Relaxed structures: Fm-3m HoS(100) on Pm-3m AuZn(111)

8 cells of HoS(100) on 7 of AuZn(111), with [01-1] along [1-21]; the film is strained by +0.7% and −0.3% in the plane and +0.2% along its normal. The learned potential PET-MAD placed the film on the substrate, for up to three pairs of terminations. DFT then relaxed up to 6 Å on each side of the interface, with the rest of the substrate held and the rest of the film rigid, and the same atoms of each slab alone.

The interface (49 Au, 40 Ho, 40 S and 49 Zn atoms), relaxed in r2SCAN+rVV10:
178
Lattice="0 7.691 0 -15.5415 -3.8455 0 0 0 38.4" pbc="T T F"
Zn -13.319 -2.568 6.534
Zn -15.539 1.278 6.534
Zn -11.099 1.278 6.534
Zn -6.658 1.277 6.534
Zn -2.218 1.278 6.534
Zn -8.878 5.123 6.534
Zn -4.438 5.123 6.534
Au -13.319 -0.005 7.118
Au -8.878 -0.005 7.118
Au -4.438 -0.005 7.118
Au -15.539 3.841 7.118
Au -11.098 3.841 7.118
Au -6.658 3.841 7.118
Au -2.217 3.841 7.118
Zn -15.538 -1.285 7.869
Zn -11.098 -1.285 7.869
Zn -6.657 -1.285 7.869
Zn -13.318 2.56 7.869
Zn -8.877 2.56 7.869
Zn -4.437 2.56 7.869
Zn -2.217 6.406 7.869
Au -13.323 -2.572 9.18
Au -11.103 1.274 9.18
Au -6.662 1.274 9.18
Au -2.222 1.274 9.18
Au -8.883 5.119 9.18
Au -4.442 5.119 9.18
Au -0.002 5.119 9.18
Zn -13.323 -0.005 9.897
Zn -8.883 -0.005 9.897
Zn -4.443 -0.005 9.897
Zn -11.103 3.841 9.897
Zn -6.663 3.841 9.897
Zn -2.222 3.841 9.897
Zn -0.002 7.686 9.897
Au -11.104 -1.287 10.791
Au -6.664 -1.287 10.791
Au -13.324 2.559 10.791
Au -8.884 2.559 10.791
Au -4.444 2.559 10.791
Au -0.003 2.559 10.791
Au -2.223 6.404 10.791
Zn -13.321 -2.564 11.765
Zn -11.101 1.282 11.765
Zn -6.661 1.282 11.765
Zn -2.22 1.282 11.765
Zn -8.881 5.127 11.765
Zn -4.44 5.127 11.765
Zn 0 5.127 11.765
Au -13.321 0 12.672
Au -8.881 0 12.672
Au -4.44 0 12.672
Au 0 0 12.672
Au -11.101 3.845 12.672
Au -6.661 3.845 12.672
Au -2.22 3.845 12.672
Zn -6.657 -1.271 13.547
Zn -13.324 2.576 13.542
Zn -2.215 6.411 13.542
Zn -15.538 -1.287 13.594
Zn -4.454 2.557 13.594
Zn -11.09 -1.236 13.665
Zn -8.892 2.607 13.65
Au -13.286 -2.565 14.504
Au -15.519 1.28 14.525
Au -6.708 1.28 14.526
Au -2.225 1.284 14.52
Au -4.441 5.129 14.518
Au -8.854 5.2 14.549
Au -11.116 1.372 14.56
Zn -15.536 -3.812 15.293
Zn -13.233 -0.022 15.292
Zn -4.443 0.033 15.295
Zn -8.91 0.064 15.347
Zn -6.72 3.834 15.29
Zn -2.211 3.85 15.277
Zn -11.067 3.933 15.339
Au -6.59 -1.304 16.303
Au -13.383 2.535 16.296
Au -2.216 6.393 16.27
Au -15.499 -1.231 16.351
Au -4.479 2.621 16.352
Au -9.012 2.581 16.543
Au -10.962 -1.264 16.566
Zn -13.315 -2.563 17.269
Zn -6.653 1.291 17.288
Zn -2.215 1.288 17.301
Zn -4.395 5.211 17.337
Zn -0.04 5.214 17.341
Zn -11.147 1.285 17.442
Zn -8.829 5.136 17.439
Au -13.373 0.015 17.891
Au -4.411 0.064 17.921
Au -0.01 0.065 17.919
Au -2.214 3.829 17.875
Au -6.612 3.869 17.894
Au -8.769 0.01 18.001
Au -11.196 3.842 17.99
Ho -4.223 2.556 19.66
Ho -0.183 2.561 19.658
Ho -11.736 -1.383 19.796
Ho -8.194 2.459 19.836
Ho -7.956 -1.277 20.449
Ho -11.983 2.574 20.463
Ho -4.118 6.5 20.501
Ho -0.278 6.504 20.503
S -13.798 -3.059 20.75
S -13.917 0.638 20.728
S -2.199 0.825 20.74
S -6.02 4.477 20.729
S -2.2 4.516 20.706
S -10.072 0.623 20.768
S -6.137 0.778 20.758
S -9.874 4.474 20.767
S -8.019 -1.217 23.321
S -11.918 2.628 23.324
S -4.14 6.486 23.328
S -0.256 6.487 23.328
Ho -13.861 -3.133 23.427
S -11.908 -1.216 23.358
Ho -13.863 0.709 23.423
Ho -9.966 0.701 23.438
Ho -6.074 0.713 23.43
Ho -2.198 0.714 23.419
S -8.029 2.628 23.35
S -4.138 2.637 23.38
S -0.258 2.637 23.38
Ho -9.971 4.547 23.439
Ho -6.075 4.554 23.424
Ho -2.198 4.566 23.414
S -13.853 -3.135 26.135
Ho -11.91 -1.212 26.135
Ho -8.025 -1.212 26.135
S -13.853 0.711 26.135
S -9.967 0.711 26.135
S -6.082 0.711 26.135
S -2.197 0.711 26.135
Ho -11.91 2.634 26.135
Ho -8.025 2.634 26.135
Ho -4.139 2.634 26.135
Ho -0.254 2.634 26.135
S -9.967 4.557 26.135
S -6.082 4.556 26.135
S -2.197 4.556 26.135
Ho -4.139 6.479 26.135
Ho -0.254 6.479 26.135
Ho -13.853 -3.135 28.923
S -11.911 -1.211 28.852
S -8.026 -1.211 28.852
Ho -13.853 0.711 28.923
Ho -9.967 0.711 28.923
Ho -6.082 0.711 28.923
Ho -2.197 0.711 28.923
S -11.911 2.635 28.852
S -8.026 2.635 28.852
S -4.14 2.635 28.852
S -0.255 2.635 28.852
Ho -9.967 4.556 28.923
Ho -6.082 4.556 28.923
Ho -2.197 4.556 28.923
S -4.14 6.48 28.852
S -0.255 6.48 28.852
Ho -11.91 -1.211 31.485
Ho -8.025 -1.211 31.485
Ho -11.91 2.635 31.485
Ho -8.025 2.635 31.485
Ho -4.14 2.635 31.485
Ho -0.254 2.635 31.485
Ho -4.14 6.481 31.485
Ho -0.254 6.481 31.485
S -13.853 -3.132 31.797
S -13.853 0.713 31.797
S -9.968 0.713 31.797
S -6.083 0.713 31.797
S -2.197 0.713 31.797
S -9.968 4.559 31.797
S -6.083 4.559 31.797
S -2.197 4.558 31.797

The strained slab of Fm-3m HoS(100) alone (40 Ho and 40 S atoms), relaxed in r2SCAN+rVV10:
80
Lattice="0 7.691 0 -15.5415 -3.8455 0 0 0 25.6" pbc="T T F"
S -13.843 -3.149 7.185
S -13.843 0.697 7.185
S -9.957 0.697 7.185
S -6.072 0.697 7.185
S -2.187 0.697 7.185
S -9.957 4.542 7.185
S -6.072 4.542 7.185
S -2.187 4.542 7.185
Ho -11.9 -1.226 7.551
Ho -8.015 -1.226 7.551
Ho -11.9 2.62 7.551
Ho -8.015 2.62 7.551
Ho -4.129 2.62 7.551
Ho -0.244 2.62 7.551
Ho -4.129 6.465 7.551
Ho -0.244 6.465 7.551
Ho -13.842 -3.149 10.02
Ho -13.842 0.696 10.02
Ho -9.957 0.696 10.02
Ho -6.072 0.697 10.02
Ho -2.186 0.697 10.02
Ho -9.957 4.542 10.02
Ho -6.072 4.542 10.02
Ho -2.186 4.542 10.02
S -11.9 -1.226 10.136
S -8.014 -1.226 10.136
S -11.9 2.619 10.136
S -8.014 2.619 10.136
S -4.129 2.619 10.136
S -0.244 2.619 10.136
S -4.129 6.465 10.136
S -0.244 6.465 10.136
S -13.842 -3.149 12.802
Ho -11.899 -1.226 12.802
Ho -8.014 -1.226 12.802
S -13.842 0.696 12.802
S -9.957 0.696 12.802
S -6.071 0.696 12.802
S -2.186 0.696 12.802
Ho -11.899 2.619 12.802
Ho -8.014 2.619 12.802
Ho -4.129 2.619 12.802
Ho -0.243 2.619 12.802
S -9.957 4.542 12.802
S -6.071 4.542 12.802
S -2.186 4.542 12.802
Ho -4.129 6.465 12.802
Ho -0.243 6.465 12.802
S -11.9 -1.226 15.518
S -8.015 -1.226 15.518
S -11.9 2.62 15.518
S -8.015 2.62 15.518
S -4.13 2.62 15.518
S -0.244 2.62 15.518
S -4.13 6.465 15.518
S -0.244 6.465 15.518
Ho -13.842 -3.15 15.589
Ho -13.842 0.696 15.589
Ho -9.957 0.696 15.589
Ho -6.071 0.696 15.589
Ho -2.186 0.696 15.589
Ho -9.957 4.542 15.589
Ho -6.071 4.542 15.589
Ho -2.186 4.542 15.589
Ho -11.9 -1.225 18.151
Ho -8.014 -1.225 18.151
Ho -11.9 2.62 18.151
Ho -8.014 2.62 18.151
Ho -4.129 2.62 18.151
Ho -0.243 2.62 18.151
Ho -4.129 6.466 18.151
Ho -0.243 6.466 18.151
S -13.843 -3.147 18.463
S -13.843 0.699 18.463
S -9.957 0.699 18.463
S -6.072 0.698 18.463
S -2.187 0.699 18.463
S -9.957 4.544 18.463
S -6.072 4.544 18.463
S -2.187 4.544 18.463

The interface (49 Au, 40 Ho, 40 S and 49 Zn atoms), relaxed in r2SCAN+rVV10:
178
Lattice="0 7.691 0 -15.5415 -3.8455 0 0 0 38.4" pbc="T T F"
Au -15.539 -1.286 6.602
Au -11.099 -1.286 6.602
Au -6.658 -1.286 6.602
Au -13.319 2.559 6.602
Au -8.879 2.559 6.602
Au -4.438 2.559 6.602
Au -2.218 6.405 6.602
Zn -13.319 -2.566 7.008
Zn -15.54 1.279 7.008
Zn -11.099 1.279 7.008
Zn -6.659 1.279 7.008
Zn -2.218 1.279 7.008
Zn -8.879 5.125 7.008
Zn -4.439 5.125 7.008
Au -13.321 -0.005 7.978
Au -8.881 -0.005 7.978
Au -4.44 -0.005 7.978
Au -11.101 3.841 7.978
Au -6.66 3.841 7.978
Au -2.22 3.841 7.978
Au 0 7.686 7.978
Zn -11.107 -1.285 9.152
Zn -6.666 -1.285 9.152
Zn -13.327 2.561 9.152
Zn -8.886 2.561 9.152
Zn -4.446 2.561 9.152
Zn -0.006 2.561 9.152
Zn -2.226 6.406 9.152
Au -13.326 -2.567 9.888
Au -11.106 1.279 9.888
Au -6.666 1.279 9.888
Au -2.225 1.279 9.888
Au -8.886 5.124 9.888
Au -4.445 5.124 9.888
Au -0.005 5.124 9.888
Zn -13.324 0.001 10.789
Zn -8.884 0 10.789
Zn -4.444 0 10.789
Zn -0.003 0 10.789
Zn -11.104 3.846 10.789
Zn -6.664 3.846 10.789
Zn -2.223 3.846 10.789
Au -11.101 -1.282 11.749
Au -6.661 -1.282 11.749
Au -13.321 2.564 11.749
Au -8.881 2.564 11.749
Au -4.44 2.564 11.749
Au 0 2.564 11.749
Au -2.22 6.409 11.749
Zn -13.321 -2.564 12.655
Zn -11.101 1.282 12.655
Zn -6.661 1.282 12.655
Zn -2.22 1.282 12.655
Zn -8.881 5.127 12.655
Zn -4.44 5.127 12.655
Zn 0 5.127 12.655
Au -0.016 -0.001 13.537
Au -11.103 3.838 13.53
Au -13.338 -0.001 13.595
Au -8.904 -0.005 13.613
Au -4.469 -0.01 13.57
Au -6.657 3.843 13.576
Au -2.226 3.843 13.587
Zn -11.051 -1.328 14.588
Zn -6.595 -1.28 14.635
Zn -4.54 2.525 14.611
Zn -0.035 2.519 14.582
Zn -13.344 2.596 14.553
Zn -8.966 2.577 14.602
Zn -2.207 6.426 14.566
Au -2.317 1.288 15.249
Au -13.301 -2.541 15.252
Au -15.537 1.289 15.269
Au -11.172 1.264 15.27
Au -6.795 1.285 15.273
Au -8.78 5.127 15.263
Au -4.382 5.099 15.274
Zn -13.323 -0.086 16.434
Zn -15.487 3.773 16.432
Zn -2.121 3.751 16.445
Zn -4.37 -0.112 16.532
Zn -11.068 3.772 16.45
Zn -8.852 -0.117 16.577
Zn -6.6 3.763 16.59
Au -15.459 -1.331 17.441
Au -13.229 2.343 17.444
Au -11.18 -1.294 17.455
Au -4.219 2.549 17.498
Au -2.169 6.188 17.468
Au -6.732 -1.381 17.604
Au -8.7 2.408 17.555
Zn -13.296 -2.831 17.807
Zn -2.071 1.027 17.799
Zn -6.404 1.161 17.838
Zn -8.992 4.948 17.825
Zn -10.951 1.248 17.918
Zn -4.477 5.098 17.91
Zn -15.466 1.215 17.955
Ho -13.413 -0.732 19.767
Ho -1.832 3.11 19.794
Ho -9.503 -0.75 19.936
Ho -5.698 3.102 20.063
Ho -5.691 -0.724 20.3
Ho -9.542 3.136 20.3
Ho -13.44 3.157 20.293
Ho -1.802 6.993 20.296
S -15.39 1.138 20.607
S -11.497 1.148 20.621
S -3.728 4.997 20.643
S -15.394 -2.605 20.662
S -11.484 -2.619 20.672
S -7.637 1.175 20.686
S -3.748 1.212 20.681
S -7.602 5.024 20.705
S -9.56 -0.727 23.236
S -5.672 -0.73 23.229
S -13.447 3.113 23.213
S -9.566 3.113 23.23
S -5.676 3.116 23.222
S -1.788 6.959 23.218
Ho -15.386 -2.655 23.331
Ho -11.511 -2.655 23.337
S -13.448 -0.724 23.253
Ho -15.39 1.201 23.331
Ho -11.508 1.197 23.335
Ho -3.721 1.191 23.345
S -1.79 3.122 23.251
Ho -3.734 5.044 23.34
Ho -7.612 1.194 23.352
Ho -7.624 5.037 23.358
S -15.389 -2.657 26.039
S -11.504 -2.656 26.039
Ho -13.447 -0.734 26.039
Ho -9.561 -0.734 26.039
Ho -5.676 -0.734 26.039
S -15.389 1.189 26.039
S -11.504 1.189 26.039
S -7.618 1.189 26.039
S -3.733 1.189 26.039
Ho -13.447 3.112 26.039
Ho -9.561 3.112 26.039
Ho -5.676 3.112 26.039
Ho -1.79 3.112 26.039
S -7.618 5.035 26.039
S -3.733 5.035 26.039
Ho -1.79 6.957 26.039
Ho -15.389 -2.657 28.827
Ho -11.504 -2.657 28.827
S -13.447 -0.733 28.755
S -9.562 -0.733 28.755
S -5.677 -0.733 28.755
Ho -15.389 1.189 28.827
Ho -11.504 1.189 28.827
Ho -7.618 1.189 28.827
Ho -3.733 1.189 28.827
S -13.447 3.112 28.755
S -9.562 3.112 28.755
S -5.677 3.112 28.755
S -1.791 3.112 28.755
Ho -7.618 5.034 28.827
Ho -3.733 5.034 28.827
S -1.791 6.958 28.755
Ho -13.447 -0.733 31.389
Ho -9.561 -0.733 31.389
Ho -5.676 -0.733 31.389
Ho -13.447 3.113 31.389
Ho -9.561 3.113 31.389
Ho -5.676 3.113 31.389
Ho -1.791 3.113 31.389
Ho -1.791 6.958 31.389
S -15.39 -2.654 31.7
S -11.504 -2.654 31.7
S -15.39 1.191 31.7
S -11.504 1.191 31.7
S -7.619 1.191 31.7
S -3.734 1.191 31.7
S -7.619 5.037 31.7
S -3.734 5.037 31.7
